Relaxed structures: Pnma GeSe(001) on Pnnm InS(100)

1 cell of GeSe(001) on 1 of InS(100), with [010] along [001]; the film is strained by +4.5% and −1.9% in the plane and −2.9% along its normal. The learned potential PET-MAD placed the film on the substrate, for up to three pairs of terminations. DFT then relaxed up to 6 Å on each side of the interface, with the rest of the substrate held and the rest of the film rigid, and the same atoms of each slab alone.

The interface (20 Ge, 20 In, 20 S and 20 Se atoms), relaxed in r2SCAN+rVV10:
80
Lattice="3.9544 0 0 0 10.6999 0 0 0 60.48" pbc="T T F"
S 0.004 6.6 6.628
In 1.982 6.918 7.961
S 1.981 9.19 9.113
In 1.972 4.712 9.826
In 0.004 9.355 10.669
S 3.949 3.404 10.831
S 0.005 6.921 11.488
In 3.954 1.146 11.967
In 1.982 6.64 13.1
S 1.977 1.636 13.529
S 1.977 9.064 13.698
In 1.977 4.075 14.174
In 0 9.425 15.297
S 0 3.714 15.773
S 0 6.986 15.942
In 0 1.275 16.417
In 1.977 6.625 17.541
S 1.977 1.636 18.017
S 1.977 9.064 18.186
In 1.977 4.075 18.661
In 0 9.425 19.785
S 0 3.714 20.26
S 0 6.986 20.43
In 0 1.275 20.905
In 1.977 6.625 22.029
S 1.977 1.636 22.504
S 1.977 9.064 22.673
In 1.977 4.075 23.149
In 0 9.425 24.273
S 0 3.723 24.732
S 3.953 6.985 24.943
In 3.953 1.29 25.399
In 1.976 6.543 26.508
S 1.976 1.649 26.975
S 1.975 8.975 27.246
In 1.975 4.057 27.796
In 3.952 9.567 28.734
S 3.952 3.733 29.343
In 3.951 1.317 30.049
Ge 3.95 7.661 30.585
Se 1.973 6.206 30.702
S 1.974 1.336 31.658
Se 3.95 8.967 32.618
Ge 1.973 3.422 32.774
Ge 1.972 8.077 34.059
Se 3.95 2.78 34.374
Se 1.973 10.425 34.942
Ge 3.95 5.221 35.113
Ge 3.95 10.571 36.574
Se 1.972 4.967 36.778
Se 3.951 8.083 36.956
Ge 1.974 2.498 37.413
Ge 1.974 7.846 38.634
Se 3.948 2.737 39.088
Se 1.966 10.317 39.189
Ge 3.942 5.205 39.628
Ge 3.943 10.556 40.86
Se 1.968 4.967 41.301
Se 3.951 8.083 41.397
Ge 1.974 2.498 41.854
Ge 1.974 7.846 43.074
Se 3.948 2.737 43.529
Se 1.966 10.317 43.63
Ge 3.942 5.205 44.069
Ge 3.943 10.556 45.301
Se 1.968 4.967 45.742
Se 3.951 8.083 45.838
Ge 1.974 2.498 46.294
Ge 1.974 7.846 47.515
Se 3.948 2.737 47.97
Se 1.966 10.317 48.071
Ge 3.94 5.2 48.579
Ge 3.943 10.631 49.721
Se 1.965 4.956 50.232
Se 3.95 8.125 50.342
Ge 1.965 2.498 50.864
Ge 1.97 7.832 51.969
Se 3.941 2.873 52.505
Se 1.972 10.372 52.459
Ge 3.948 0.682 53.778

The strained slab of Pnma GeSe(001) alone (20 Ge and 20 Se atoms), relaxed in r2SCAN+rVV10:
40
Lattice="3.9544 0 0 0 10.6999 0 0 0 35.84" pbc="T T F"
Ge 3.952 6.062 6.649
Se 3.95 8.254 7.91
Se 1.975 5.08 7.998
Ge 1.977 2.518 8.426
Ge 1.973 7.881 9.575
Se 3.954 2.787 10.075
Se 1.974 10.351 10.14
Ge 3.951 5.317 10.652
Ge 3.951 10.592 11.818
Se 1.974 5.009 12.309
Se 3.953 8.118 12.416
Ge 1.975 2.533 12.873
Ge 1.975 7.881 14.093
Se 3.95 2.772 14.548
Se 1.968 10.352 14.649
Ge 3.944 5.24 15.088
Ge 3.944 10.591 16.32
Se 1.969 5.003 16.761
Se 3.953 8.118 16.857
Ge 1.975 2.533 17.313
Ge 1.975 7.881 18.534
Se 3.95 2.772 18.988
Se 1.968 10.352 19.09
Ge 3.944 5.24 19.528
Ge 3.944 10.591 20.761
Se 1.969 5.003 21.202
Se 3.953 8.118 21.297
Ge 1.975 2.533 21.754
Ge 1.975 7.881 22.975
Se 3.95 2.772 23.429
Se 1.968 10.352 23.53
Ge 3.941 5.235 24.039
Ge 3.944 10.666 25.18
Se 1.966 4.991 25.691
Se 3.951 8.16 25.802
Ge 1.966 2.533 26.324
Ge 1.972 7.867 27.429
Se 1.973 10.407 27.919
Se 3.943 2.909 27.964
Ge 3.949 0.717 29.238
